Relaxed point defects in LiCd2GaTe4 (I-4)

Each is one defect in a periodic cell, named by the atoms that it adds and removes. Nearby atoms may have rearranged, and its site needn't be the most stable one. Unless it was free, the lattice is the bulk crystal's, which may come from another functional.

One Cd vacancy (Cd15Ga8Li8Te32, net moment 2 μB), relaxed in r2SCAN+rVV10:
63
Lattice="-12.6523 0 0 0 -12.6523 0 18.9785 18.9785 12.6977" pbc="T T T"
Li -6.326 -6.326 0.024
Li 0 -6.326 0
Li -6.326 0 0
Cd -3.11 -9.517 0.053
Cd -9.543 -3.135 0.053
Te -1.635 -1.493 1.522
Te 1.635 1.493 1.522
Te -7.946 -7.756 1.639
Te -4.707 -4.897 1.639
Te -1.593 -7.774 1.67
Te 1.593 -4.878 1.67
Te -7.986 -1.422 1.655
Te -4.666 1.422 1.655
Ga -3.156 -6.32 3.221
Ga 3.156 -6.332 3.221
Cd -6.329 -3.156 3.204
Cd -0.008 -3.109 3.207
Ga -3.079 -0.039 3.169
Ga 3.079 0.039 3.169
Cd 0.008 3.109 3.207
Cd -6.324 3.156 3.204
Te -1.724 -4.755 4.788
Te 4.559 -4.741 4.787
Te -4.564 -1.547 4.751
Te 1.365 -1.167 4.765
Te -1.365 1.167 4.765
Te 4.564 1.547 4.751
Te -4.559 4.741 4.787
Te 1.724 4.755 4.788
Li 2.982 -2.997 6.257
Cd 6.326 0 6.323
Li -2.982 2.997 6.257
Cd 6.326 6.326 6.349
Li -2.997 -2.982 6.44
Li 2.997 2.982 6.44
Cd 0 6.326 6.375
Te 1.167 1.365 7.933
Te 7.898 1.724 7.91
Te 4.741 4.559 7.91
Te 11.106 4.564 7.947
Te 1.547 8.088 7.947
Te 7.911 8.094 7.91
Te 4.755 10.928 7.91
Te 11.485 11.288 7.933
Ga 12.614 3.079 9.528
Ga 6.332 3.156 9.477
Cd 3.156 6.324 9.494
Cd 9.496 6.329 9.494
Ga 6.32 9.496 9.477
Ga 12.691 9.574 9.528
Cd 3.109 12.645 9.49
Cd 9.544 12.66 9.49
Te 14.075 4.666 11.043
Te 11.23 7.986 11.043
Te 7.774 11.06 11.027
Te 4.878 14.245 11.027
Te 7.756 4.707 11.059
Te 4.897 7.946 11.059
Te 14.146 11.017 11.176
Te 11.159 14.288 11.176
Cd 9.517 9.543 12.645
Cd 15.788 15.762 12.645
Li 6.326 6.326 12.674
